Relaxed structures from a DFT study of Ni on Y's site in YAl3N4 (Cm)

They can include metastable forms and reference structures, such as a clean host or a free molecule. Learned potentials proposed many of the starting structures, and made any amorphous part.

A periodic cell (Al54N72NiY17, charge +2, atomic moments summing to 0.9 μB), relaxed in r2SCAN:
144
Lattice="-6.4205 -3.2708 -10.0826 -5.9223 -11.4476 0.0128 -11.8446 6.5415 0.0256" pbc="T T T"
Y -12.313 -11.597 -10.054
Y -18.224 0.153 -10.046
N -12.201 -13.427 -8.819
N -12.18 -9.902 -8.772
N -12.213 -3.282 -8.753
N -18.113 -1.544 -8.768
N -18.121 1.985 -8.813
N -18.088 -8.161 -8.729
N -12.188 -6.574 -8.745
N -18.125 -4.877 -8.733
N -12.202 -0.007 -8.743
N -15.438 -9.82 -8.616
N -21.276 -8.173 -8.562
N -9.527 -8.19 -8.636
N -15.44 -6.534 -8.62
N -21.406 -4.948 -8.608
N -9.521 -4.897 -8.64
N -15.459 -3.252 -8.627
N -9.524 -1.65 -8.642
N -15.488 0.048 -8.63
Al -10.482 -9.834 -8.002
Al -16.387 -8.172 -7.989
Al -22.263 -6.623 -7.971
Al -10.49 -6.56 -8.001
Al -16.411 -4.897 -7.995
Al -10.52 -3.277 -8.001
Al -16.412 -1.609 -8
Al -10.495 0.006 -8.002
Al -16.346 1.726 -7.994
Al -13.669 -9.836 -7.665
Al -7.799 -4.817 -7.668
Al -7.803 -1.722 -7.665
Al -19.598 -1.611 -7.658
Al -19.534 -8.167 -7.583
Al -13.678 -6.555 -7.642
Al -19.594 -4.899 -7.612
Al -13.693 -3.273 -7.639
Al -13.679 0.006 -7.624
N -7.581 -6.471 -6.76
N -13.496 -11.518 -6.74
N -13.54 -8.21 -6.652
N -19.465 -6.524 -6.603
N -13.557 -4.919 -6.645
N -7.648 -3.269 -6.615
N -19.476 -3.236 -6.642
N -13.572 -1.634 -6.646
N -13.531 1.634 -6.634
N -5.106 -1.65 -6.184
N -16.967 1.662 -6.173
N -11.026 -9.826 -6.13
N -16.957 -8.175 -6.113
N -11.028 -6.548 -6.124
N -16.963 -4.892 -6.119
N -11.069 -3.276 -6.14
N -16.963 -1.617 -6.134
N -11.029 -0.013 -6.127
Al -11.91 -11.462 -5.653
Al -11.921 -8.188 -5.616
Al -17.841 -6.534 -5.6
Al -11.941 -4.919 -5.616
Al -17.85 -3.253 -5.624
Al -6.015 -3.263 -5.619
Al -11.949 -1.637 -5.619
Al -17.837 0.022 -5.644
Al -11.918 1.627 -5.605
Y -9.066 -6.538 -5.083
Y -9.073 0.003 -5.091
Y -9.096 -9.83 -5.014
Y -15.031 -8.15 -5.017
Y -20.951 -6.527 -4.98
Y -15.043 -4.912 -5.017
Y -9.163 -3.27 -5.02
Y -15.05 -1.668 -5.006
Y -15.039 1.632 -5.034
N -8.97 -8.163 -3.708
N -8.987 -4.925 -3.702
N -8.984 -1.61 -3.709
N -14.914 -0.011 -3.689
N -8.984 1.631 -3.719
N -14.881 3.268 -3.682
N -8.901 -11.447 -3.61
N -12.241 -8.173 -3.559
N -18.136 -6.549 -3.555
N -14.952 -6.517 -3.618
N -6.312 -6.522 -3.619
N -12.257 -4.912 -3.566
N -18.144 -3.253 -3.567
N -14.961 -3.311 -3.614
N -6.292 -3.257 -3.589
N -12.262 -1.656 -3.573
N -6.285 -0.001 -3.601
N -12.233 1.621 -3.576
Al -7.262 -8.153 -2.96
Al -7.276 -4.897 -2.961
Al -7.277 -1.629 -2.966
Al -7.279 1.638 -2.968
Al -13.216 -6.529 -2.918
Al -19.01 -4.902 -2.921
Al -13.223 -3.292 -2.92
Al -13.204 -0.012 -2.946
Al -13.176 3.253 -2.939
Al -10.447 -8.17 -2.587
Al -10.469 -4.92 -2.585
Al -4.515 -3.26 -2.592
Al -10.472 -1.635 -2.594
Al -16.396 0.02 -2.581
Al -4.519 0.003 -2.591
Al -10.47 1.613 -2.6
Al -16.444 -6.571 -2.539
Al -16.455 -3.244 -2.54
N -10.263 -9.825 -1.589
N -10.341 -6.551 -1.586
N -4.403 -4.889 -1.617
N -10.348 -3.274 -1.61
N -16.3 -1.608 -1.574
N -4.34 -1.611 -1.592
N -10.336 -0.009 -1.61
N -10.366 3.241 -1.591
N -16.48 -4.909 -1.407
N -7.795 -8.16 -1.079
N -13.817 -6.515 -1.054
N -7.833 -4.902 -1.094
N -13.821 -3.296 -1.053
N -7.824 -1.632 -1.098
N -13.762 -0.012 -1.074
N -7.83 1.643 -1.096
N -13.714 3.261 -1.058
N -1.66 0.01 -1.028
Al -8.717 -6.535 -0.568
Al -8.725 -3.268 -0.581
Al -14.662 -1.628 -0.56
Al -8.721 -0.001 -0.582
Al -14.634 1.633 -0.558
Al -8.734 3.263 -0.578
Al -8.668 -9.786 -0.541
Al -14.698 -4.905 -0.465
Al -2.744 -1.654 -0.549
Ni -5.926 -11.442 0.005
Y -11.857 -6.532 0.015
Y -5.904 -4.956 -0.008
Y -11.852 -3.251 0.006
Y -5.895 -1.662 -0.011
Y -11.823 0.049 0.003
Y -5.89 1.631 -0.018

A periodic cell (Al54N72NiY17, charge +4, atomic moments summing to 0.9 μB), relaxed in r2SCAN:
144
Lattice="-6.4205 -3.2708 -10.0826 -5.9223 -11.4476 0.0128 -11.8446 6.5415 0.0256" pbc="T T T"
Y -12.413 -4.94 -10.063
Y -12.294 -11.64 -10.018
Ni -23.604 -8.017 -9.946
Y -18.178 0.432 -9.911
N -12.204 -9.93 -8.764
N -18.094 -8.114 -8.784
N -12.251 -6.62 -8.761
N -18.143 -4.791 -8.75
N -12.258 -3.255 -8.768
N -18.126 -1.374 -8.784
N -12.185 0 -8.785
N -12.14 -13.413 -8.67
N -15.488 -3.226 -8.651
N -15.404 0.027 -8.657
N -15.454 -9.806 -8.633
N -9.557 -8.196 -8.635
N -21.25 -8.137 -8.621
N -15.469 -6.516 -8.643
N -9.668 -4.954 -8.607
N -21.386 -4.928 -8.606
N -9.543 -1.631 -8.619
Al -10.505 -9.845 -8.002
Al -16.403 -8.153 -8.034
Al -10.596 -6.634 -7.973
Al -16.43 -4.864 -8.019
Al -10.604 -3.236 -7.99
Al -16.414 -1.568 -8.028
Al -10.513 0.037 -8.009
Al -22.21 -6.574 -7.941
Al -13.692 -9.844 -7.656
Al -7.811 -1.701 -7.656
Al -19.623 -1.575 -7.686
Al -15.693 1.67 -7.735
Al -19.477 -8.067 -7.612
Al -13.722 -6.569 -7.643
Al -19.608 -4.838 -7.637
Al -13.728 -3.276 -7.644
Al -13.601 -0.071 -7.638
Al -8.156 -4.869 -7.509
N -7.606 -6.435 -6.765
N -13.56 -11.522 -6.694
N -13.566 -4.921 -6.664
N -7.649 -3.324 -6.694
N -13.76 1.656 -6.739
N -13.585 -8.218 -6.643
N -19.511 -6.467 -6.597
N -19.501 -3.182 -6.641
N -13.572 -1.655 -6.636
N -17.066 -8.182 -6.171
N -5.124 -1.654 -6.174
N -16.974 -1.593 -6.177
N -11.137 0.028 -6.157
N -16.883 1.657 -6.236
N -11.064 -9.837 -6.136
N -11.055 -6.575 -6.114
N -16.984 -4.878 -6.138
N -11.056 -3.272 -6.133
Al -5.998 -3.297 -5.687
Al -17.848 -3.217 -5.688
Al -17.821 0.042 -5.686
Al -11.959 -11.464 -5.641
Al -11.968 -8.204 -5.603
Al -17.859 -6.517 -5.649
Al -11.952 -4.926 -5.618
Al -11.966 -1.648 -5.599
Al -12.004 1.647 -5.626
Y -15.123 -8.158 -5.058
Y -9.094 -6.596 -5.058
Y -9.175 0.021 -5.094
Y -9.148 -9.857 -5.023
Y -15.049 -4.919 -5.029
Y -9.137 -3.256 -5.011
Y -15.071 -1.669 -5.023
Y -3.228 -1.61 -4.991
Y -15.034 1.641 -4.879
N -8.954 -8.221 -3.697
N -14.925 -6.554 -3.658
N -8.981 -4.945 -3.739
N -14.913 -3.307 -3.651
N -8.978 -1.587 -3.731
N -14.901 -0.058 -3.657
N -9.018 1.654 -3.725
N -12.227 -8.197 -3.572
N -18.086 -6.553 -3.568
N -6.297 -6.536 -3.639
N -12.239 -4.929 -3.592
N -6.304 -3.28 -3.643
N -18.074 -3.239 -3.583
N -12.236 -1.652 -3.593
N -6.263 -0.002 -3.598
N -12.289 1.645 -3.598
N -14.875 3.327 -3.609
N -8.842 -11.449 -3.537
Al -18.894 -4.891 -3.253
Al -7.245 -8.172 -2.959
Al -13.194 -6.558 -2.961
Al -7.274 -4.917 -2.989
Al -13.184 -3.293 -2.955
Al -7.273 -1.617 -2.989
Al -7.3 1.64 -2.996
Al -13.187 -0.04 -2.931
Al -13.166 3.278 -2.874
Al -10.463 -8.187 -2.602
Al -10.467 -4.93 -2.615
Al -4.577 -3.273 -2.598
Al -10.469 -1.632 -2.612
Al -16.391 -0.016 -2.56
Al -4.52 -0.006 -2.556
Al -10.493 1.635 -2.589
Al -16.376 -6.565 -2.537
Al -16.362 -3.256 -2.53
N -10.335 -3.284 -1.659
N -10.297 -9.822 -1.573
N -10.321 -6.564 -1.62
N -4.393 -4.899 -1.634
N -4.435 -1.655 -1.572
N -10.376 -0.007 -1.635
N -16.305 -4.929 -1.476
N -16.287 -1.63 -1.547
N -10.441 3.261 -1.528
N -7.779 -8.173 -1.067
N -13.771 -6.55 -1.092
N -7.827 -4.906 -1.123
N -13.754 -3.27 -1.085
N -7.863 -1.63 -1.132
N -13.746 -0.011 -1.064
N -7.885 1.639 -1.139
N -13.669 3.263 -0.971
Al -8.712 -6.526 -0.59
Al -14.574 -4.902 -0.55
Al -8.731 -3.279 -0.623
Al -14.63 -1.629 -0.557
N -2.001 -0.055 -0.641
Al -8.757 0 -0.62
Al -14.626 1.614 -0.555
Al -8.735 3.265 -0.604
Al -8.799 -9.644 -0.476
Al -2.944 -1.854 -0.469
N -0.969 -0.548 -0.172
Y -5.97 1.635 -0.053
Y -11.827 -6.512 -0.016
Y -5.908 -4.997 -0.029
Y -11.805 -3.171 -0.025
Y -11.817 0.174 0.008

A periodic cell (Al54N72NiY17, charge +3), relaxed in r2SCAN:
144
Lattice="-6.4205 -3.2708 -10.0826 -5.9223 -11.4476 0.0128 -11.8446 6.5415 0.0256" pbc="T T T"
Y -12.299 -11.827 -9.937
Y -18.213 0.389 -9.927
N -12.183 -10.029 -8.816
N -18.071 -8.157 -8.786
N -12.201 -6.624 -8.783
N -18.132 -4.832 -8.787
N -12.245 -3.298 -8.799
N -18.127 -1.414 -8.812
N -12.209 -0.008 -8.777
N -9.543 -8.205 -8.654
N -9.537 -4.888 -8.657
N -9.533 -1.674 -8.658
N -15.508 0.089 -8.661
N -15.434 -9.838 -8.631
N -21.197 -8.173 -8.613
N -15.451 -6.534 -8.645
N -21.416 -4.98 -8.634
N -6.288 -3.962 -8.64
N -15.486 -3.225 -8.65
N -6.287 -2.569 -8.636
Al -10.495 -9.87 -8.028
Al -16.385 -8.177 -8.033
Al -10.519 -6.592 -8.02
Al -16.425 -4.881 -8.034
Al -10.574 -3.284 -8.022
Al -16.432 -1.572 -8.032
Al -10.512 0.012 -8.025
Al -22.068 -6.65 -7.907
Al -16.159 1.758 -7.928
Al -13.67 -9.883 -7.698
Al -13.692 -6.577 -7.678
Al -13.713 -3.281 -7.667
Al -19.611 -1.571 -7.694
Al -19.466 -8.168 -7.601
Al -19.57 -4.871 -7.639
Al -7.931 -4.765 -7.577
Al -7.927 -1.783 -7.575
Al -13.661 0.001 -7.641
N -13.501 -11.572 -6.772
N -7.588 -6.424 -6.789
N -13.541 -8.251 -6.696
N -19.505 -6.512 -6.651
N -13.585 -4.941 -6.679
N -19.482 -3.202 -6.694
N -13.588 -1.632 -6.679
N -13.579 1.634 -6.648
N -7.749 -3.275 -6.48
N -11.04 -9.85 -6.164
N -17.004 -8.176 -6.158
N -17.002 -4.885 -6.162
N -11.125 -3.286 -6.178
N -5.109 -1.686 -6.215
N -16.985 -1.592 -6.175
N -16.964 1.693 -6.197
N -11.037 -6.564 -6.146
N -11.049 -0.01 -6.149
Al -11.917 -11.48 -5.677
Al -17.867 -3.231 -5.662
Al -17.846 0.038 -5.664
Al -11.935 -8.207 -5.646
Al -17.866 -6.529 -5.633
Al -11.975 -4.941 -5.65
Al -6.054 -3.265 -5.57
Al -11.976 -1.635 -5.644
Al -11.94 1.625 -5.61
Y -9.101 -9.811 -5.056
Y -15.061 -8.161 -5.084
Y -9.072 -6.542 -5.087
Y -15.079 -4.909 -5.056
Y -9.085 0.004 -5.1
Y -15.07 -1.651 -5.05
Y -15.042 1.629 -4.982
Y -15.022 4.897 -4.984
Y -9.296 -3.269 -4.937
N -8.934 -11.435 -3.67
N -8.964 -8.169 -3.707
N -14.966 -6.543 -3.686
N -8.994 -4.953 -3.691
N -14.964 -3.287 -3.67
N -9 -1.579 -3.698
N -14.936 -0.037 -3.675
N -9.026 1.655 -3.735
N -12.246 -8.183 -3.588
N -18.169 -6.552 -3.614
N -6.31 -6.517 -3.63
N -12.263 -4.923 -3.591
N -6.293 -3.256 -3.575
N -18.16 -3.24 -3.624
N -12.263 -1.657 -3.597
N -6.306 -0.002 -3.629
N -12.261 1.619 -3.588
N -14.877 3.265 -3.645
Al -7.256 -8.155 -2.953
Al -13.238 -6.542 -2.976
Al -19.039 -4.893 -2.99
Al -7.286 -4.905 -2.959
Al -13.231 -3.292 -2.967
Al -7.295 -1.619 -2.972
Al -13.217 -0.029 -2.951
Al -7.311 1.65 -2.998
Al -13.167 3.254 -2.911
Al -10.457 -8.181 -2.608
Al -16.468 -6.592 -2.623
Al -10.476 -4.947 -2.576
Al -4.53 -3.262 -2.584
Al -16.469 -3.216 -2.617
Al -10.49 -1.614 -2.587
Al -16.414 0.002 -2.558
Al -4.535 0.01 -2.622
Al -10.504 1.634 -2.598
N -10.272 -9.831 -1.605
N -10.334 -6.58 -1.586
N -16.487 -4.905 -1.606
N -4.403 -4.886 -1.611
N -10.356 -3.279 -1.637
N -4.346 -1.599 -1.609
N -10.367 0.007 -1.614
N -10.461 3.272 -1.556
N -16.375 -1.635 -1.525
N -13.844 -6.518 -1.112
N -7.836 -4.913 -1.094
N -13.834 -3.293 -1.1
N -7.846 -1.625 -1.108
N -13.782 -0.021 -1.081
N -1.665 0.004 -1.117
N -7.869 1.662 -1.126
N -7.734 -8.193 -1.045
N -13.659 3.284 -1.011
Al -8.68 -9.799 -0.577
Al -8.704 -6.566 -0.57
Al -8.735 -3.276 -0.596
Al -14.685 -1.634 -0.587
Al -2.756 -1.644 -0.58
Al -8.745 0.007 -0.598
Al -14.628 1.648 -0.561
Al -8.776 3.276 -0.62
Al -14.671 -4.902 -0.535
Ni -17.713 -4.9 -0.289
Y -5.923 1.624 -0.057
Y -11.882 -6.538 -0.026
Y -5.908 -5.041 -0.016
Y -11.866 -3.226 -0.03
Y -5.914 -1.694 -0.038
Y -11.845 0.137 -0.008

A periodic cell (Al27N36NiY8, charge +3), relaxed in r2SCAN:
72
Lattice="0 -9.8123 0 9.1326 0 5.0285 -8.6343 -4.9061 5.0669" pbc="T T T"
Ni 0.004 -9.813 0.017
Y 0.04 -6.619 0.04
Y 0.037 -3.184 0.03
N 0.113 -8.516 1.218
N 0.116 -1.291 1.218
N 0.146 -4.9 1.28
Al 1.934 -8.251 2.07
Al 1.853 -4.904 2.073
Al 1.935 -1.56 2.065
Al -1.431 -11.388 2.422
Al -1.43 -8.24 2.417
Al -1.356 -4.904 2.382
N -1.18 -6.584 3.328
N -1.188 -3.229 3.338
N -1.214 -9.813 3.425
N 4.718 -4.91 3.423
N 4.778 -8.194 3.481
N 4.766 -1.622 3.486
N 1.304 -8.193 3.879
N 1.299 -4.909 3.93
N 1.293 -1.625 3.869
N -4.643 -9.812 3.978
N -4.641 -6.516 4.012
N -4.641 -3.294 4.014
Al 0.426 -6.551 4.411
Al 0.423 -3.268 4.408
Al -5.525 -11.451 4.492
Al 0.407 -9.811 4.452
Al -5.523 -8.173 4.491
Al 6.376 -8.134 4.512
Al 6.349 -4.906 4.459
Al 6.367 -1.679 4.515
Al -5.529 -4.906 4.587
Y -2.708 -9.812 5.071
Y 3.224 -8.15 5.062
Y -2.648 -6.517 5.054
Y 3.228 -4.905 5.059
Y -2.654 -3.306 5.067
Y 3.207 -1.663 5.066
N -2.566 -11.476 6.39
N 3.312 -9.813 6.377
N -2.57 -8.15 6.395
N -5.863 -11.48 6.522
N 0.091 -9.812 6.476
N 5.987 -8.174 6.499
N -5.864 -8.141 6.519
N 0.12 -6.556 6.477
N 3.3 -6.511 6.462
N -2.468 -4.917 6.501
N 5.996 -4.905 6.495
N 0.121 -3.258 6.479
N 3.299 -3.3 6.468
N 5.987 -1.636 6.502
N -5.715 -4.905 6.57
Al -0.853 -11.443 7.14
Al 5.008 -9.81 7.136
Al -0.854 -8.181 7.137
Al -0.725 -4.908 7.138
Al 5.035 -6.514 7.164
Al 5.036 -3.297 7.167
Al 1.797 -13.044 7.529
Al -4.028 -11.466 7.525
Al 1.835 -9.814 7.501
Al -4.031 -8.161 7.528
Al 1.801 -6.581 7.524
Al -3.989 -4.909 7.558
N 1.97 -11.434 8.506
N 1.972 -8.191 8.501
N 1.795 -4.906 8.688
N -1.372 -11.437 9.025
N -1.378 -8.184 9.023
N -1.158 -4.906 9.112

A periodic cell (Al27N36NiY8, charge -2, atomic moments summing to 1 μB), relaxed in r2SCAN:
72
Lattice="0 -9.8123 0 9.1326 0 5.0285 -8.6343 -4.9061 5.0669" pbc="T T T"
N 0.164 -8.354 1.326
N 0.156 -4.905 1.265
N 0.166 -1.45 1.324
Al 1.839 -8.265 2.08
Al 1.839 -4.904 2.061
Al 1.841 -1.543 2.077
Al -1.294 -11.374 2.419
Al -1.293 -8.243 2.419
Al -1.297 -4.904 2.415
N -1.188 -6.554 3.405
N 4.744 -4.907 3.442
N -1.182 -3.252 3.405
N -1.227 -9.809 3.512
N 4.777 -8.159 3.482
N 4.779 -1.648 3.474
N 1.298 -4.908 3.946
N 1.304 -11.435 3.982
N -4.637 -9.81 3.979
N 1.302 -8.186 3.985
N -4.643 -6.524 4
N -4.646 -3.281 4.001
Al -5.523 -11.454 4.492
Al 0.4 -9.813 4.503
Al -5.519 -8.166 4.491
Al 6.416 -8.218 4.495
Al 0.408 -6.552 4.463
Al 6.38 -4.901 4.477
Al 0.417 -3.258 4.461
Al 6.413 -1.588 4.494
Al -5.641 -4.905 4.565
Y 3.244 -8.179 5.045
Y -2.679 -6.53 5.047
Ni -8.209 -4.898 5.027
Y 3.228 -4.895 5.049
Y -2.679 -3.283 5.046
Y 3.246 -1.638 5.042
Y -8.586 -11.597 5.09
Y -2.726 -9.809 5.089
Y -8.585 -8.024 5.091
N -2.557 -11.466 6.409
N 3.361 -9.812 6.392
N -2.555 -8.158 6.415
N 3.362 -6.537 6.39
N -2.502 -4.905 6.402
N 3.364 -3.27 6.396
N -5.82 -11.461 6.535
N 0.107 -9.811 6.537
N -5.818 -8.159 6.535
N 6.031 -8.176 6.534
N 0.113 -6.555 6.5
N 6.031 -4.903 6.517
N 0.109 -3.256 6.499
N 6.029 -1.624 6.539
N -5.679 -4.904 6.662
Al 5.066 -9.805 7.138
Al -0.85 -11.454 7.162
Al -0.846 -8.168 7.164
Al 5.06 -6.536 7.15
Al -0.807 -4.904 7.236
Al 5.063 -3.27 7.153
Al -4.027 -11.465 7.535
Al 1.88 -9.811 7.52
Al -4.029 -8.16 7.538
Al 1.859 -6.532 7.502
Al 1.854 -3.279 7.501
Al -3.942 -4.901 7.576
N 1.95 -4.906 8.431
N 2.017 -11.448 8.47
N 2.019 -8.175 8.473
N -1.388 -11.442 9.032
N -1.387 -8.172 9.034
N -1.383 -4.904 9.039

A periodic cell (Al27N36NiY8, charge +4, net moment 1 μB), relaxed in HSE06:
72
Lattice="0 -9.8123 0 9.1326 0 5.0285 -8.6343 -4.9061 5.0669" pbc="T T T"
Y 0.083 -6.533 0.064
Y 0.04 -2.9 0.143
N 0.149 -4.727 1.244
N 0.175 -8.383 1.309
Al 1.856 -4.878 2.041
Al 1.941 -8.216 2.074
Al 2.57 -1.618 2.339
Al -1.36 -8.223 2.403
Al -1.338 -4.9 2.372
Al -1.761 -11.429 2.589
N -1.217 -3.201 3.337
N -1.238 -9.868 3.375
N -1.195 -6.559 3.364
N 4.515 -1.676 3.449
N 4.777 -8.169 3.501
N 4.774 -4.945 3.457
N 1.358 -1.626 3.788
N 1.297 -8.215 3.875
N 1.288 -4.904 3.89
N -4.604 -9.82 4.015
N -4.598 -6.565 4.007
N -4.584 -3.317 4.03
N 7.26 -3.257 4.013
Al 0.44 -6.578 4.344
Al 0.453 -3.24 4.293
Al 0.417 -9.837 4.373
Al -5.488 -11.47 4.498
N 7.08 -9.909 4.469
Al -5.509 -8.197 4.51
Al -5.458 -4.947 4.523
Al 6.391 -4.925 4.493
Al 6.27 -7.971 4.601
Al 6.094 -1.904 4.579
N 8.099 -0.555 4.892
Y 3.218 -4.956 5.03
Ni -8.09 -14.447 5.104
Y -2.665 -9.813 5.103
Y 3.182 -8.188 5.052
Y -2.65 -6.538 5.077
Y -2.642 -3.342 5.108
Y 3.094 -11.476 5.255
N -2.544 -11.498 6.39
N -2.507 -8.158 6.426
N 0.22 -6.602 6.444
N 3.366 -6.568 6.417
N 0.206 -3.244 6.419
N -5.837 -11.453 6.524
N 0.112 -9.837 6.485
N 3.295 -9.764 6.452
N -5.75 -8.179 6.523
N 6.014 -8.181 6.521
N -5.623 -4.886 6.544
N 6.03 -4.933 6.505
N 3.33 -3.388 6.454
N 5.852 -1.701 6.517
N -2.343 -4.951 6.577
Al -0.538 -4.93 6.756
Al -0.825 -11.458 7.143
Al 4.972 -9.759 7.184
Al -0.799 -8.194 7.163
Al 5.062 -6.543 7.165
Al 5.005 -3.392 7.195
Al -4.022 -11.462 7.517
Al -3.975 -8.28 7.514
Al 1.91 -6.601 7.53
Al -3.89 -14.668 7.587
Al 1.824 -9.802 7.574
Al 1.877 -3.303 7.569
N 2.004 -11.476 8.508
N 1.917 -8.185 8.607
N 1.944 -4.981 8.585
N -1.333 -11.455 9.042

A periodic cell (Al27N36NiY8, charge +3), relaxed in HSE06:
72
Lattice="0 -9.8123 0 9.1326 0 5.0285 -8.6343 -4.9061 5.0669" pbc="T T T"
Y 0.029 -2.901 0.149
N 0.152 -4.746 1.238
N 0.195 -8.363 1.295
Al 1.846 -4.892 2.047
Al 1.9 -8.229 2.087
Al -1.314 -8.232 2.393
Al -1.327 -4.904 2.366
Al 2.563 -1.63 2.366
Al -1.737 -11.403 2.536
N -1.184 -3.179 3.293
N -1.221 -9.87 3.385
N -1.18 -6.557 3.363
N 4.505 -1.683 3.417
N 4.787 -8.197 3.495
N 4.759 -4.959 3.464
N 1.296 -8.199 3.923
N 1.283 -4.899 3.903
N 1.383 -1.626 3.853
N -4.601 -9.817 4.013
N -4.603 -6.568 4.007
N -4.576 -3.313 4.029
N 7.253 -3.277 4.016
N 7.175 -0.154 4.123
Al 0.457 -3.242 4.332
Al 0.427 -9.834 4.408
Al 0.428 -6.556 4.397
Al -5.487 -11.472 4.504
Al -5.515 -8.196 4.515
Al 6.379 -4.934 4.497
Al 6.152 -1.828 4.502
Al 6.319 -8.058 4.565
Al -5.468 -4.944 4.55
N 8.131 -0.575 4.852
Y 3.204 -4.942 5.041
Ni -8.203 -14.524 5.088
Y -8.554 -11.461 5.109
Y -2.658 -9.816 5.102
Y 3.201 -8.178 5.051
Y -2.648 -6.566 5.056
Y -2.614 -3.323 5.067
Y 3.163 -11.467 5.264
N -2.556 -11.499 6.391
N -2.517 -8.172 6.433
N 3.347 -6.559 6.43
N -5.836 -11.463 6.537
N 0.103 -9.835 6.5
N 3.297 -9.745 6.458
N -5.763 -8.187 6.531
N 6.033 -8.193 6.509
N 0.168 -6.566 6.519
N -2.447 -4.949 6.475
N 6.023 -4.93 6.512
N 3.309 -3.382 6.468
N 0.139 -3.273 6.486
N 5.85 -1.673 6.479
N -5.662 -4.894 6.564
Al -0.694 -4.931 6.989
Al -0.841 -11.466 7.154
Al 4.984 -9.748 7.175
Al -0.81 -8.192 7.18
Al 5.062 -6.548 7.157
Al 5 -3.383 7.187
Al -4.025 -11.481 7.522
Al -3.985 -8.292 7.516
Al -3.934 -4.858 7.542
Al 1.823 -9.8 7.575
Al 1.891 -6.577 7.56
Al 1.842 -3.31 7.579
N 2.02 -11.469 8.498
N 1.917 -8.184 8.613
N 1.963 -4.952 8.618
N -1.349 -11.465 9.042

A periodic cell (Al27N36NiY8, charge +2, net moment 1 μB), relaxed in HSE06:
72
Lattice="0 -9.8123 0 9.1326 0 5.0285 -8.6343 -4.9061 5.0669" pbc="T T T"
Y 0.031 -6.647 0.025
Y 0.033 -3.162 0.022
N 0.114 -8.531 1.224
N 0.143 -4.904 1.247
N 0.114 -1.278 1.223
Al 1.905 -8.261 2.073
Al 1.835 -4.904 2.058
Al 1.905 -1.546 2.073
Al -1.401 -11.366 2.432
Al -1.401 -8.26 2.431
Al -1.339 -4.906 2.37
N -1.18 -6.583 3.326
N -1.181 -3.23 3.328
N 4.718 -4.907 3.42
N -1.246 -9.812 3.476
N 4.783 -8.202 3.481
N 4.781 -1.613 3.479
N 1.302 -8.196 3.892
N 1.291 -4.903 3.918
N 1.301 -1.614 3.892
N -4.658 -9.809 3.975
N -4.649 -6.513 3.999
N -4.651 -3.294 3.999
Al 0.423 -6.552 4.399
Al 0.421 -3.256 4.4
Al -5.538 -11.452 4.481
Al 0.392 -9.811 4.466
Al -5.539 -8.167 4.481
Al 6.378 -8.131 4.513
Al 6.347 -4.904 4.454
Al 6.377 -1.676 4.51
Al -5.543 -4.905 4.574
Y -2.656 -6.521 5.028
Y 3.212 -4.907 5.041
Y -2.657 -3.292 5.029
Y -2.74 -9.816 5.087
Y 3.219 -8.157 5.051
Y 3.22 -1.653 5.05
N -2.572 -11.486 6.387
N 3.315 -9.813 6.372
N -2.572 -8.142 6.385
N 3.304 -6.516 6.431
N -2.481 -4.907 6.437
N 3.303 -3.294 6.432
N -5.871 -11.486 6.519
N 0.09 -9.811 6.49
N 6 -8.18 6.501
N -5.873 -8.133 6.519
N 0.117 -6.557 6.463
N 5.999 -4.904 6.49
N 0.118 -3.254 6.466
N 6.001 -1.629 6.497
N -5.721 -4.904 6.564
Al -0.858 -11.444 7.132
Al 5.012 -9.811 7.132
Al -0.857 -8.179 7.131
Al 5.031 -6.515 7.146
Al -0.744 -4.905 7.103
Al 5.03 -3.293 7.147
Al 1.807 -13.05 7.508
Al -4.026 -11.473 7.526
Al 1.842 -9.815 7.502
Al -4.025 -8.154 7.524
Al 1.807 -6.576 7.505
Al -3.975 -4.907 7.532
N 1.961 -11.442 8.499
N 1.962 -8.186 8.496
N 1.776 -4.909 8.642
N -1.377 -11.437 9.021
N -1.376 -8.182 9.021
N -1.163 -4.903 9.061
Ni 0.501 -4.906 10.056

A periodic cell (Al27N36NiY8, charge +1, net moment 2 μB), relaxed in HSE06:
72
Lattice="0 -9.8123 0 9.1326 0 5.0285 -8.6343 -4.9061 5.0669" pbc="T T T"
Y 0.027 -6.659 0.02
Y 0.028 -3.151 0.019
N 0.133 -8.519 1.232
N 0.143 -4.905 1.238
N 0.131 -1.292 1.233
Al 1.892 -8.266 2.071
Al 1.833 -4.904 2.052
Al 1.891 -1.543 2.07
Al -1.38 -11.361 2.424
Al -1.38 -8.264 2.423
Al -1.33 -4.906 2.373
N -1.171 -6.581 3.328
N -1.171 -3.231 3.33
N 4.719 -4.907 3.416
N -1.247 -9.812 3.484
N 4.759 -8.195 3.469
N 4.758 -1.619 3.469
N 1.303 -8.195 3.908
N 1.292 -4.904 3.918
N 1.3 -1.614 3.907
N -4.658 -9.809 3.978
N -4.636 -6.521 3.996
N -4.638 -3.286 3.995
Al 0.423 -6.551 4.413
Al 0.422 -3.258 4.413
Al -5.536 -11.456 4.481
Al 0.391 -9.81 4.473
Al -5.536 -8.164 4.48
Al 6.372 -8.176 4.488
Al 6.347 -4.905 4.451
Al 6.371 -1.634 4.488
Al -5.557 -4.904 4.55
Y -2.653 -6.529 5.021
Y 3.216 -4.906 5.036
Y -2.655 -3.284 5.021
Y -2.741 -9.813 5.087
Y 3.221 -8.162 5.056
Y 3.219 -1.651 5.054
N -2.571 -11.482 6.388
N 3.325 -9.813 6.38
N -2.572 -8.145 6.389
N 3.316 -6.516 6.423
N -2.508 -4.907 6.409
N 3.316 -3.296 6.422
N -5.87 -11.482 6.518
N 0.091 -9.811 6.499
N 6.006 -8.182 6.503
N -5.871 -8.138 6.518
N 0.113 -6.547 6.48
N 6.008 -4.904 6.492
N 0.114 -3.264 6.482
N 6.006 -1.627 6.502
N -5.725 -4.904 6.562
Al -0.857 -11.451 7.137
Al 5.025 -9.811 7.136
Al -0.858 -8.172 7.137
Al 5.04 -6.525 7.144
Al -0.793 -4.905 7.145
Al 5.039 -3.285 7.144
Al -4.032 -11.475 7.522
Al 1.849 -9.813 7.505
Al -4.032 -8.151 7.522
Al 1.828 -6.543 7.524
Al -3.989 -4.907 7.523
Al 1.828 -3.269 7.524
N 1.967 -11.445 8.496
N 1.966 -8.181 8.495
N 1.844 -4.907 8.645
N -1.385 -11.445 9.022
N -1.385 -8.175 9.022
N -1.251 -4.904 9.079
Ni 0.467 -4.906 10.016
